Relaxed structures from a DFT study of one triplet O2 molecule in organosilicate glass (SiCOH) with one methyl group to each Si (modelled as Si22C22O33H66)

They can include metastable forms, forms that only their symmetry keeps from distorting, and reference structures, such as a clean host or a free molecule. Many lattices were held, and may come from another functional. Learned potentials proposed many of the starting structures, and made any amorphous part.

A cell of the film with one added O2 (22 C, 66 H, 35 O and 22 Si atoms, net moment 2 μB), relaxed in r2SCAN+rVV10:
145
Lattice="11.9226 0.101 -0.072 0.0994 11.7058 -0.0318 -0.0716 -0.0326 11.9666" pbc="T T T"
O 4.448 4.722 -0.025
O 2.175 3.423 0.337
Si 4.773 0.665 0.673
O 4.534 2.253 0.782
O 6.35 0.335 0.871
Si 3.682 3.631 0.915
O 6.929 4.544 0.904
O 10.397 0.232 0.986
H 0.057 5.521 0.951
H 3.012 8.831 0.992
H 3.607 7.156 1.055
H 4.743 8.508 1.106
H 8.035 7.527 1.182
Si 9.876 10.449 1.185
Si 11.565 1.329 1.261
C 3.757 8.168 1.446
O 10.862 2.775 1.505
H 11.946 9.254 1.705
O 4.041 11.643 1.833
O 8.423 10.587 1.898
C 0.064 5.282 2.019
O 9.249 4.744 2.088
Si 7.714 5.253 2.132
C 7.642 7.092 2.104
H 6.609 7.429 2.222
C 10.983 9.396 2.21
Si 7.262 11.666 2.219
H 8.524 1.982 2.266
H 1.065 4.927 2.271
Si 10.711 4.135 2.383
H 10.532 8.41 2.361
H 11.803 6.309 2.502
H 1.269 11.506 2.622
C 3.639 4.187 2.666
H 3.274 5.214 2.745
C 0.67 0.764 2.79
H 1.448 1.52 2.945
H 8.207 7.506 2.948
C 7.873 1.482 2.991
H 4.656 4.178 3.074
H 11.171 9.836 3.195
O 6.17 10.965 3.219
H 7.092 2.195 3.274
H 3.004 3.553 3.293
Si 3.651 8.272 3.286
Si 4.55 11.208 3.331
O 7.003 4.68 3.488
H 1.208 8.143 3.622
H 0.06 0.72 3.699
O 3.79 9.848 3.737
H 8.471 1.25 3.879
H 1.963 6.563 3.897
O 4.926 7.475 3.934
O 10.849 3.733 3.959
C 2.085 7.64 4.04
H 4.575 1.772 4.252
C 4.122 0.833 4.589
H 3.052 1.006 4.738
Si 7.278 4.931 5.072
H 2.101 7.819 5.121
H 11.442 7.915 5.091
O 8.872 4.86 5.325
Si 10.269 4.05 5.444
O 6.843 6.45 5.44
H 9.706 7.672 5.4
O 1.291 10.416 5.387
Si 5.47 7.315 5.46
H 6.365 9.584 5.533
H 4.567 0.58 5.557
H 5.297 3.7 5.812
H 9.315 1.826 5.898
H 6.735 2.666 5.876
C 10.682 7.833 5.873
C 6.363 3.679 6.063
O 2.285 10.423 6.101
O 11.287 5.043 6.236
O 4.324 6.454 6.244
C 5.814 8.95 6.236
H 11.006 1.933 6.399
C 10.06 2.477 6.366
H 10.648 8.783 6.416
H 4.882 9.462 6.498
Si 11.046 6.447 7.03
H 6.464 3.891 7.133
H 6.425 8.832 7.137
H 11.535 11.585 7.199
H 9.744 2.668 7.397
H 1.041 0.644 7.508
H 2.225 4.459 7.48
H 3.492 0.895 7.594
H 3.836 3.729 7.635
Si 3.942 6.184 7.798
C 0.213 0.174 8.046
C 3.181 4.523 8.01
O 0.481 6.587 7.961
O 9.805 6.259 8.076
H 4.686 11.302 8.058
O 2.951 7.374 8.289
H 9.18 11.347 8.305
C 4.147 0.548 8.399
O 1.02 9.139 8.365
H 11.613 1.052 8.538
H 4.958 1.277 8.506
O 5.308 6.312 8.667
Si 1.424 7.618 8.778
H 2.997 4.317 9.07
O 7.646 7.366 9.121
H 5.381 9.465 9.19
Si 0.83 10.54 9.165
H 11.687 3.108 9.277
Si 9.227 7.092 9.346
O 9.98 8.54 9.371
H 7.886 10.88 9.42
C 8.931 11.202 9.361
H 5.631 3.563 9.455
Si 6.153 7.198 9.734
H 7.357 3.801 9.77
H 0.629 4.462 9.832
H 8.912 0.465 9.9
O 2.231 10.883 9.914
Si 3.208 0.396 9.973
C 5.423 8.845 10.089
O 2.413 1.795 10.225
C 0.16 3.55 10.213
C 6.394 3.569 10.239
Si 10.027 9.957 10.167
O 11.583 10.439 10.205
H 4.405 8.76 10.48
C 1.318 7.367 10.602
H 6.461 2.564 10.669
H 11.232 3.937 10.767
H 6.025 9.376 10.836
C 9.575 6.19 10.91
H 1.671 6.372 10.9
H 9.057 5.228 10.981
H 10.649 5.994 10.973
H 0.302 7.508 10.981
O 6.245 6.33 11.106
H 1.96 8.1 11.101
O 4.225 0.097 11.203
Si 1.307 2.499 11.189
Si 5.963 4.794 11.551
O 9.563 9.708 11.706
H 9.296 6.792 11.778
O 0.485 1.319 11.956

A cell of the film with one added O2 (22 C, 66 H, 35 O and 22 Si atoms, net moment 2 μB), relaxed in r2SCAN+rVV10:
145
Lattice="11.9226 0.101 -0.072 0.0994 11.7058 -0.0318 -0.0716 -0.0326 11.9666" pbc="T T T"
O 4.436 4.703 -0.035
O 2.154 3.418 0.329
Si 4.779 0.665 0.679
O 4.504 2.244 0.814
O 6.36 0.364 0.895
Si 3.658 3.629 0.915
O 6.917 4.505 0.894
H 0.078 5.502 0.912
O 10.397 0.234 0.971
H 2.918 8.818 1.033
H 3.509 7.141 1.092
H 4.65 8.49 1.097
Si 11.563 1.342 1.215
H 8.03 7.505 1.16
Si 9.885 10.453 1.209
O 10.856 2.783 1.475
C 3.674 8.156 1.47
H 11.951 9.27 1.767
O 4.046 11.605 1.814
O 8.426 10.598 1.908
C 0.055 5.296 1.985
O 9.239 4.744 2.071
Si 7.699 5.234 2.114
C 7.607 7.072 2.069
H 6.567 7.4 2.147
Si 7.263 11.669 2.241
H 1.051 4.961 2.28
C 10.992 9.438 2.27
H 8.557 1.963 2.356
Si 10.708 4.143 2.353
H 11.767 6.336 2.436
H 10.536 8.461 2.463
H 1.3 11.525 2.547
C 0.711 0.788 2.716
C 3.607 4.21 2.657
H 3.239 5.237 2.722
H 1.499 1.541 2.833
H 8.135 7.497 2.931
C 7.87 1.468 3.05
H 4.622 4.207 3.07
H 11.188 9.915 3.236
O 6.165 10.95 3.223
H 7.091 2.191 3.308
H 2.971 3.583 3.291
Si 3.621 8.272 3.312
Si 4.544 11.198 3.324
O 6.997 4.662 3.475
H 0.131 0.762 3.646
H 1.187 8.143 3.686
O 3.775 9.851 3.751
O 10.856 3.745 3.929
O 4.913 7.477 3.928
H 8.427 1.216 3.96
H 1.948 6.569 3.985
C 2.069 7.65 4.105
H 4.583 1.777 4.205
C 4.117 0.849 4.555
H 3.047 1.036 4.687
Si 7.28 4.922 5.057
H 11.405 8.031 5.133
H 2.096 7.853 5.182
O 8.873 4.845 5.307
Si 10.292 4.073 5.417
O 6.851 6.448 5.41
Si 5.473 7.303 5.446
H 9.675 7.72 5.42
O 1.194 10.475 5.377
H 4.548 0.609 5.531
H 6.346 9.581 5.545
H 5.301 3.688 5.805
H 9.429 1.821 5.914
H 6.749 2.67 5.901
C 10.643 7.894 5.905
C 6.365 3.683 6.064
O 2.21 10.51 6.058
O 11.298 5.104 6.175
O 4.34 6.423 6.229
C 5.807 8.931 6.243
H 11.112 2.01 6.415
C 10.144 2.512 6.37
H 10.574 8.821 6.484
H 4.871 9.43 6.519
Si 11.048 6.481 7.013
H 6.456 3.918 7.129
H 6.425 8.805 7.137
H 11.521 11.618 7.267
H 9.819 2.711 7.397
H 2.212 4.477 7.501
H 1.012 0.696 7.599
H 3.468 0.849 7.584
H 3.816 3.731 7.647
Si 3.95 6.185 7.786
O 0.494 6.62 7.925
C 3.174 4.534 8.022
H 4.678 11.271 8.05
C 0.193 0.197 8.124
O 9.829 6.241 8.075
O 2.969 7.395 8.25
H 9.198 11.293 8.342
C 4.14 0.521 8.383
O 1.043 9.164 8.361
H 4.949 1.255 8.461
H 11.581 1.049 8.64
O 5.315 6.313 8.655
Si 1.445 7.636 8.752
H 2.997 4.34 9.085
O 7.664 7.337 9.124
H 0.007 3.103 9.158
H 5.435 9.466 9.223
Si 0.841 10.54 9.202
H 5.604 3.535 9.444
Si 9.243 7.051 9.356
O 10.004 8.495 9.414
C 8.96 11.158 9.402
H 7.913 10.843 9.475
Si 6.168 7.177 9.733
H 7.333 3.742 9.763
H 8.951 0.424 9.933
H 0.645 4.554 9.916
O 2.245 10.884 9.946
Si 3.229 0.392 9.974
C 0.214 3.572 10.125
C 5.454 8.826 10.109
O 2.443 1.797 10.223
C 6.365 3.528 10.23
Si 10.053 9.913 10.209
O 11.61 10.389 10.248
H 4.428 8.745 10.481
H 11.181 3.821 10.564
C 1.352 7.359 10.572
H 6.414 2.521 10.659
C 9.574 6.122 10.907
H 1.76 6.383 10.859
H 6.049 9.334 10.877
H 9.047 5.164 10.963
H 10.645 5.915 10.975
H 0.33 7.44 10.954
O 6.249 6.291 11.094
H 1.953 8.12 11.08
O 4.266 0.11 11.191
Si 1.311 2.51 11.151
Si 5.951 4.759 11.54
O 9.587 9.67 11.749
H 9.296 6.714 11.782
O 0.446 1.339 11.884

A cell of the film with one added O2 (22 C, 66 H, 35 O and 22 Si atoms, net moment 2 μB), relaxed in r2SCAN+rVV10:
145
Lattice="11.9226 0.101 -0.072 0.0994 11.7058 -0.0318 -0.0716 -0.0326 11.9666" pbc="T T T"
O 0.578 1.374 0.041
O 4.477 4.727 -0.017
O 2.174 3.482 0.321
Si 4.741 0.668 0.742
O 4.492 2.256 0.804
O 6.325 0.358 0.908
Si 3.678 3.657 0.919
O 6.932 4.542 0.969
Si 9.855 10.492 1.026
O 10.435 0.263 1.072
H 0.1 5.557 1.055
H 3.57 7.177 1.127
H 3.008 8.863 1.068
H 7.917 7.515 1.229
H 4.734 8.505 1.178
Si 11.593 1.371 1.318
H 11.917 9.202 1.354
O 10.876 2.813 1.544
C 3.742 8.185 1.52
H 10.487 8.245 1.773
C 10.934 9.242 1.838
O 8.423 10.566 1.796
O 4.046 11.666 1.937
O 9.262 4.777 2.134
C 0.084 5.304 2.119
Si 7.716 5.248 2.2
C 7.61 7.085 2.185
Si 7.277 11.632 2.213
H 8.507 1.97 2.279
Si 10.717 4.158 2.442
H 1.076 4.938 2.387
H 6.584 7.405 2.381
H 11.818 6.323 2.612
C 3.642 4.212 2.671
H 1.272 11.565 2.724
C 0.73 0.857 2.836
H 3.279 5.238 2.762
H 1.557 1.575 2.897
H 11.079 9.475 2.897
C 7.927 1.412 3.022
H 8.236 7.515 2.974
H 4.662 4.195 3.072
O 6.206 10.907 3.224
H 3.012 3.572 3.298
H 7.165 2.091 3.418
Si 3.64 8.28 3.363
Si 4.596 11.19 3.407
O 7.031 4.634 3.552
H 1.19 8.088 3.614
H 0.161 0.923 3.768
H 8.605 1.132 3.835
O 3.806 9.849 3.83
O 10.829 3.737 4.015
H 1.99 6.564 4.039
O 4.904 7.458 4.003
C 2.066 7.653 4.106
H 4.613 1.756 4.352
C 4.217 0.794 4.698
H 3.148 0.923 4.903
O 11.768 10.532 4.996
Si 7.273 4.899 5.139
H 11.301 7.737 5.059
H 2.031 7.917 5.169
O 1.062 10.335 5.177
O 8.861 4.816 5.434
Si 10.248 3.982 5.512
O 6.841 6.426 5.479
Si 5.468 7.29 5.52
H 9.589 7.471 5.474
H 4.719 0.545 5.637
H 6.373 9.555 5.593
H 9.133 1.837 5.913
H 6.684 2.646 5.946
H 5.265 3.706 5.876
C 10.584 7.675 5.884
C 6.33 3.666 6.127
H 10.879 1.724 6.16
C 10.004 2.355 6.327
O 4.331 6.425 6.313
C 5.824 8.921 6.299
O 11.275 4.92 6.361
H 10.557 8.648 6.385
H 4.898 9.438 6.572
H 1.363 0.28 7.077
Si 11.044 6.363 7.09
H 11.544 0.145 7.188
H 6.436 3.881 7.195
H 6.444 8.797 7.192
H 9.855 2.458 7.406
H 2.265 4.441 7.625
H 3.63 0.992 7.689
C 0.549 0.228 7.806
H 3.88 3.726 7.792
Si 3.969 6.188 7.879
O 0.514 6.595 7.931
H 9.195 11.164 7.864
C 3.225 4.528 8.146
H 4.757 11.336 8.137
O 9.86 6.199 8.204
H 0.465 1.203 8.293
O 1.057 9.164 8.264
O 2.973 7.379 8.355
C 4.235 0.582 8.504
H 5.064 1.275 8.682
O 5.35 6.348 8.72
Si 1.425 7.653 8.754
C 8.898 11.149 8.918
Si 0.899 10.6 9.01
H 7.868 10.779 8.97
H 3.051 4.359 9.214
O 7.698 7.386 9.176
H 8.804 0.474 9.322
O 10.042 8.564 9.325
H 5.415 9.477 9.262
H 11.539 3.021 9.405
Si 9.281 7.122 9.409
H 5.725 3.576 9.486
H 0.602 4.366 9.711
Si 6.205 7.216 9.793
H 7.443 3.788 9.863
Si 10.007 10.078 9.926
O 11.539 10.63 9.938
O 2.245 10.875 9.883
Si 3.215 0.392 10.024
C 0.129 3.528 10.23
C 5.479 8.861 10.163
O 2.412 1.79 10.258
C 6.46 3.57 10.296
C 1.253 7.474 10.582
H 4.467 8.771 10.571
H 6.496 2.564 10.727
H 11.282 4.026 10.826
H 1.52 6.463 10.912
H 0.242 7.702 10.932
H 6.092 9.4 10.895
C 9.621 6.318 11.028
H 9.104 5.361 11.143
H 10.694 6.131 11.122
H 1.941 8.17 11.073
Si 1.306 2.513 11.209
O 6.3 6.331 11.154
O 4.159 0.056 11.301
O 9.479 10.017 11.459
Si 6 4.796 11.595
H 9.322 6.963 11.858

A cell of the film with one added O2 (22 C, 66 H, 35 O and 22 Si atoms, net moment 2 μB), relaxed in r2SCAN+rVV10:
145
Lattice="11.9226 0.101 -0.072 0.0994 11.7058 -0.0318 -0.0716 -0.0326 11.9666" pbc="T T T"
O 4.668 4.727 -0.014
O 2.288 3.615 0.127
O 0.83 1.404 0.259
O 6.214 0.165 0.371
Si 4.637 0.569 0.45
O 4.504 2.175 0.471
Si 3.785 3.608 0.768
Si 10.13 10.574 0.808
O 7.085 4.616 1.074
H 3.015 8.721 1.12
O 8.524 10.601 1.107
O 10.619 0.333 1.201
H 4.591 7.915 1.182
H 3.112 6.973 1.395
Si 11.834 1.355 1.522
H 8.441 2.032 1.492
H 8.115 7.486 1.515
H 0.347 5.529 1.622
C 3.587 7.933 1.624
H 10.529 8.28 1.648
H 0.104 9.106 1.588
Si 7.341 11.596 1.599
O 11.184 2.808 1.833
C 10.97 9.269 1.802
O 4.134 11.666 1.798
C 7.885 1.492 2.263
O 9.393 4.653 2.309
Si 7.864 5.19 2.372
C 7.813 7.028 2.46
H 7.06 2.138 2.583
C 3.761 3.948 2.576
C 0.173 5.289 2.677
H 6.797 7.366 2.684
Si 10.825 4.07 2.781
H 3.392 4.955 2.792
O 6.443 10.845 2.751
H 1.424 11.357 2.793
H 10.92 9.494 2.873
C 0.901 0.642 3.02
H 4.782 3.892 2.971
H 8.558 1.355 3.118
H 3.138 3.231 3.121
H 1.127 4.975 3.111
H 11.775 6.305 3.113
H 1.737 1.315 3.235
Si 4.883 11.152 3.166
H 8.468 7.41 3.252
Si 3.674 8.275 3.437
O 7.124 4.514 3.665
O 4.142 9.826 3.685
H 0.276 0.586 3.917
H 1.26 8.587 3.871
O 4.824 7.314 4.103
H 5.17 1.666 4.184
O 10.756 3.524 4.319
H 1.813 6.988 4.405
C 2.083 8.047 4.351
C 4.711 0.729 4.514
O 9.662 11.021 4.589
H 3.676 0.944 4.801
O 8.792 10.24 4.957
H 11.55 7.572 5.168
Si 7.251 4.791 5.266
H 5.242 0.391 5.41
H 9.801 7.341 5.426
H 2.171 8.417 5.38
O 6.787 6.317 5.565
Si 5.413 7.178 5.617
H 6.308 9.449 5.62
O 8.818 4.713 5.667
Si 10.182 3.845 5.807
H 5.208 3.585 5.924
C 10.756 7.556 5.918
H 0.221 11.359 6.048
H 6.638 2.545 6.07
H 9.223 1.61 6.151
C 6.263 3.563 6.214
H 1.978 11.232 6.181
C 5.771 8.833 6.349
H 10.695 8.551 6.369
O 4.299 6.333 6.46
O 11.231 4.799 6.611
H 4.848 9.358 6.619
C 9.86 2.286 6.731
C 1.073 11.555 6.708
H 1.041 0.931 6.896
H 10.775 1.746 6.986
Si 11.056 6.299 7.231
H 6.402 8.738 7.239
H 6.327 3.798 7.282
H 3.799 1.187 7.569
H 9.338 2.518 7.667
H 2.307 4.352 7.857
Si 3.972 6.142 8.042
O 1.042 9.039 7.969
H 3.93 3.678 8.094
H 8.358 11.252 8.103
O 0.49 6.483 8.16
H 4.883 11.555 8.154
O 9.791 6.287 8.265
Si 0.899 10.623 8.287
C 3.257 4.489 8.385
C 4.269 0.775 8.468
O 2.961 7.327 8.499
H 5.031 1.487 8.804
Si 1.404 7.676 8.782
O 5.367 6.354 8.852
O 11.372 11.007 8.901
O 9.988 8.774 9.07
O 7.664 7.562 9.214
C 8.554 11.268 9.181
O 2.08 11.011 9.335
Si 9.263 7.343 9.382
H 5.257 9.482 9.389
H 8.552 0.608 9.523
H 6.099 3.689 9.519
H 3.065 4.387 9.459
Si 10.073 10.315 9.596
H 7.681 10.849 9.693
Si 3.028 0.466 9.795
H 11.219 2.888 9.758
H 0.259 4.273 9.795
Si 6.213 7.279 9.888
H 7.781 3.889 10.043
O 2.211 1.837 10.098
C 5.373 8.861 10.282
C 11.821 3.569 10.372
C 6.765 3.66 10.387
C 1.19 7.885 10.599
H 4.373 8.686 10.691
H 6.761 2.642 10.792
H 0.189 8.224 10.878
H 1.904 8.64 10.948
H 5.942 9.438 11.02
H 11.165 4.005 11.133
C 9.68 6.724 11.067
H 1.405 6.95 11.13
O 3.868 11.65 11.12
Si 1.283 2.553 11.229
O 6.446 6.405 11.243
H 10.758 6.57 11.173
O 10.294 10.246 11.203
H 9.183 5.771 11.275
Si 6.196 4.856 11.671
H 9.359 7.438 11.83

A cell of the film with one added O2 (22 C, 66 H, 35 O and 22 Si atoms, net moment 2 μB), relaxed in r2SCAN+rVV10:
145
Lattice="11.9226 0.101 -0.072 0.0994 11.7058 -0.0318 -0.0716 -0.0326 11.9666" pbc="T T T"
O 4.429 4.709 -0.034
O 2.153 3.413 0.331
Si 4.776 0.664 0.673
O 4.51 2.246 0.797
O 6.355 0.353 0.888
Si 3.659 3.627 0.912
O 6.911 4.519 0.894
H 0.065 5.497 0.897
O 10.396 0.231 0.975
H 2.946 8.826 1.018
H 3.547 7.152 1.077
H 4.68 8.507 1.1
Si 11.561 1.338 1.219
H 8.037 7.511 1.161
Si 9.879 10.451 1.217
O 10.855 2.779 1.48
C 3.702 8.166 1.46
H 11.946 9.27 1.769
O 4.041 11.616 1.815
O 8.423 10.602 1.919
C 0.05 5.295 1.971
O 9.236 4.74 2.068
Si 7.699 5.241 2.114
C 7.618 7.079 2.073
H 6.581 7.413 2.158
Si 7.257 11.675 2.239
H 8.523 1.988 2.315
H 1.049 4.961 2.259
C 10.988 9.434 2.274
Si 10.706 4.143 2.351
H 11.766 6.337 2.42
H 10.534 8.456 2.464
H 1.306 11.525 2.545
C 0.711 0.784 2.719
C 3.612 4.196 2.658
H 3.248 5.225 2.731
H 1.495 1.541 2.84
H 8.156 7.5 2.931
C 7.858 1.488 3.026
H 4.627 4.187 3.069
H 11.183 9.908 3.241
O 6.16 10.964 3.226
H 7.074 2.201 3.296
H 2.973 3.567 3.287
Si 3.631 8.275 3.303
Si 4.539 11.206 3.325
O 6.995 4.673 3.476
H 0.132 0.751 3.649
H 1.196 8.151 3.672
O 3.777 9.852 3.748
H 8.438 1.252 3.925
O 10.86 3.753 3.929
H 1.946 6.569 3.947
O 4.92 7.48 3.927
C 2.075 7.646 4.083
H 4.561 1.782 4.215
C 4.103 0.849 4.562
H 3.033 1.028 4.699
Si 7.28 4.928 5.058
H 11.414 8.009 5.122
H 2.104 7.833 5.163
O 8.874 4.848 5.306
Si 10.29 4.071 5.416
O 6.851 6.452 5.417
Si 5.474 7.308 5.447
H 9.683 7.704 5.402
O 1.152 10.442 5.419
H 4.539 0.607 5.536
H 6.348 9.586 5.543
H 5.3 3.699 5.811
H 9.406 1.823 5.898
H 6.743 2.672 5.889
C 10.648 7.88 5.891
O 2.2 10.508 6.046
C 6.366 3.685 6.062
O 11.296 5.091 6.189
O 4.336 6.431 6.228
C 5.805 8.938 6.24
H 11.095 1.987 6.388
C 10.132 2.502 6.355
H 10.578 8.812 6.462
H 4.868 9.438 6.508
Si 11.043 6.476 7.014
H 6.466 3.912 7.129
H 6.418 8.815 7.138
H 11.502 11.622 7.283
H 9.816 2.693 7.387
H 2.203 4.485 7.498
H 0.998 0.693 7.604
H 3.44 0.847 7.586
H 3.807 3.74 7.649
Si 3.941 6.194 7.784
O 0.485 6.62 7.932
C 3.164 4.543 8.02
H 4.635 11.251 8.036
C 0.18 0.199 8.136
O 9.817 6.247 8.069
O 2.959 7.404 8.246
C 4.115 0.506 8.376
H 4.936 1.229 8.447
O 1.028 9.167 8.367
H 9.186 11.296 8.353
H 11.575 1.055 8.653
O 5.304 6.321 8.657
Si 1.436 7.639 8.754
H 2.985 4.352 9.084
O 7.655 7.343 9.123
H 0.014 3.109 9.157
H 5.426 9.474 9.214
Si 0.827 10.541 9.212
H 5.595 3.542 9.449
Si 9.233 7.052 9.354
O 9.996 8.494 9.421
C 8.946 11.156 9.412
H 7.899 10.838 9.48
Si 6.159 7.187 9.733
H 7.324 3.764 9.755
H 8.933 0.42 9.947
H 0.629 4.558 9.937
Si 3.216 0.387 9.976
O 2.23 10.881 9.96
C 0.207 3.569 10.131
C 5.444 8.837 10.103
O 2.437 1.795 10.223
C 6.361 3.543 10.229
Si 10.04 9.911 10.218
O 11.597 10.389 10.259
H 4.419 8.757 10.474
H 11.168 3.802 10.564
C 1.348 7.359 10.575
H 6.422 2.537 10.659
C 9.562 6.113 10.9
H 1.761 6.384 10.86
H 6.039 9.348 10.869
H 9.032 5.157 10.951
H 10.633 5.902 10.965
H 0.326 7.435 10.957
O 6.237 6.305 11.096
H 1.946 8.122 11.085
O 4.258 0.105 11.189
Si 1.307 2.507 11.154
Si 5.944 4.772 11.541
H 9.287 6.701 11.779
O 9.575 9.667 11.758
O 0.444 1.335 11.889

A cell of the film with one added O2 (22 C, 66 H, 35 O and 22 Si atoms, net moment 2 μB), relaxed in r2SCAN+rVV10:
145
Lattice="11.9226 0.101 -0.072 0.0994 11.7058 -0.0318 -0.0716 -0.0326 11.9666" pbc="T T T"
O 4.425 4.712 -0.038
O 2.146 3.42 0.323
Si 4.773 0.669 0.674
O 4.5 2.25 0.797
O 6.353 0.366 0.892
Si 3.651 3.632 0.907
O 6.902 4.52 0.899
H 0.061 5.506 0.907
O 10.391 0.236 0.972
H 2.949 8.819 1.013
H 3.552 7.147 1.078
H 4.683 8.505 1.1
Si 11.559 1.34 1.215
H 8.032 7.51 1.162
Si 9.876 10.456 1.212
O 10.856 2.783 1.477
C 3.705 8.163 1.459
H 11.943 9.275 1.768
O 4.039 11.618 1.815
O 8.418 10.603 1.912
C 0.045 5.299 1.981
O 9.23 4.737 2.068
Si 7.695 5.24 2.118
C 7.619 7.079 2.077
H 6.584 7.416 2.172
Si 7.256 11.678 2.24
H 8.543 1.976 2.335
H 1.043 4.964 2.268
C 10.984 9.44 2.272
Si 10.702 4.144 2.353
H 11.76 6.339 2.434
H 10.53 8.461 2.462
H 1.293 11.52 2.547
C 0.705 0.784 2.717
C 3.602 4.206 2.652
H 3.237 5.234 2.72
H 1.493 1.535 2.838
H 8.166 7.497 2.931
C 7.867 1.48 3.039
H 4.618 4.201 3.063
H 11.178 9.914 3.239
O 6.157 10.965 3.226
H 7.088 2.201 3.304
H 2.965 3.579 3.284
Si 3.629 8.276 3.301
Si 4.536 11.207 3.324
O 6.992 4.672 3.48
H 0.122 0.756 3.645
H 1.194 8.15 3.669
O 3.772 9.854 3.744
H 8.436 1.233 3.942
O 10.853 3.751 3.93
H 1.946 6.568 3.945
O 4.919 7.484 3.929
C 2.074 7.646 4.08
H 4.555 1.784 4.213
C 4.1 0.85 4.561
H 3.029 1.026 4.699
Si 7.277 4.93 5.062
H 11.413 8.006 5.127
H 2.102 7.833 5.16
O 8.871 4.851 5.311
Si 10.286 4.072 5.419
O 6.848 6.455 5.419
Si 5.473 7.314 5.449
H 9.681 7.718 5.423
O 1.191 10.45 5.385
H 4.537 0.61 5.534
H 6.356 9.589 5.544
H 5.297 3.701 5.811
H 9.4 1.826 5.906
H 6.74 2.675 5.894
C 10.652 7.883 5.903
C 6.362 3.688 6.066
O 2.207 10.482 6.066
O 11.296 5.092 6.186
O 4.334 6.441 6.232
C 5.81 8.943 6.24
H 11.091 1.989 6.392
C 10.129 2.505 6.361
H 10.598 8.816 6.477
H 4.875 9.447 6.51
Si 11.046 6.473 7.019
H 6.458 3.915 7.133
H 6.423 8.817 7.138
H 11.509 11.612 7.27
H 9.816 2.698 7.393
H 2.21 4.483 7.49
H 1.006 0.683 7.59
H 3.452 0.84 7.583
H 3.813 3.737 7.643
Si 3.944 6.192 7.788
O 0.489 6.612 7.937
C 3.169 4.54 8.015
H 4.663 11.261 8.048
C 0.186 0.192 8.122
O 9.82 6.24 8.074
O 2.961 7.397 8.261
H 9.187 11.278 8.338
C 4.127 0.513 8.38
O 1.029 9.159 8.37
H 4.937 1.246 8.454
H 11.58 1.052 8.634
O 5.31 6.317 8.658
Si 1.436 7.633 8.762
H 0.05 3.122 9.127
H 2.987 4.344 9.078
O 7.66 7.342 9.128
H 5.428 9.471 9.209
Si 0.83 10.539 9.207
Si 9.237 7.047 9.359
O 10.004 8.486 9.425
C 8.943 11.143 9.397
H 5.597 3.543 9.45
H 7.899 10.818 9.464
Si 6.162 7.186 9.734
H 7.325 3.77 9.758
H 8.923 0.41 9.926
Si 3.219 0.388 9.975
H 0.613 4.567 9.952
O 2.234 10.882 9.953
C 0.206 3.566 10.116
C 5.445 8.836 10.099
O 2.437 1.795 10.222
C 6.363 3.546 10.232
Si 10.043 9.908 10.213
O 11.597 10.394 10.253
H 11.151 3.771 10.523
H 4.418 8.756 10.468
C 1.341 7.358 10.583
H 6.426 2.54 10.661
C 9.563 6.106 10.905
H 1.761 6.388 10.874
H 6.038 9.35 10.865
H 9.026 5.154 10.957
H 10.632 5.888 10.971
H 0.316 7.427 10.959
Si 1.304 2.509 11.147
O 6.237 6.307 11.099
H 1.93 8.129 11.092
O 4.259 0.106 11.19
Si 5.941 4.774 11.543
H 9.292 6.696 11.784
O 9.576 9.671 11.753
O 0.442 1.337 11.885
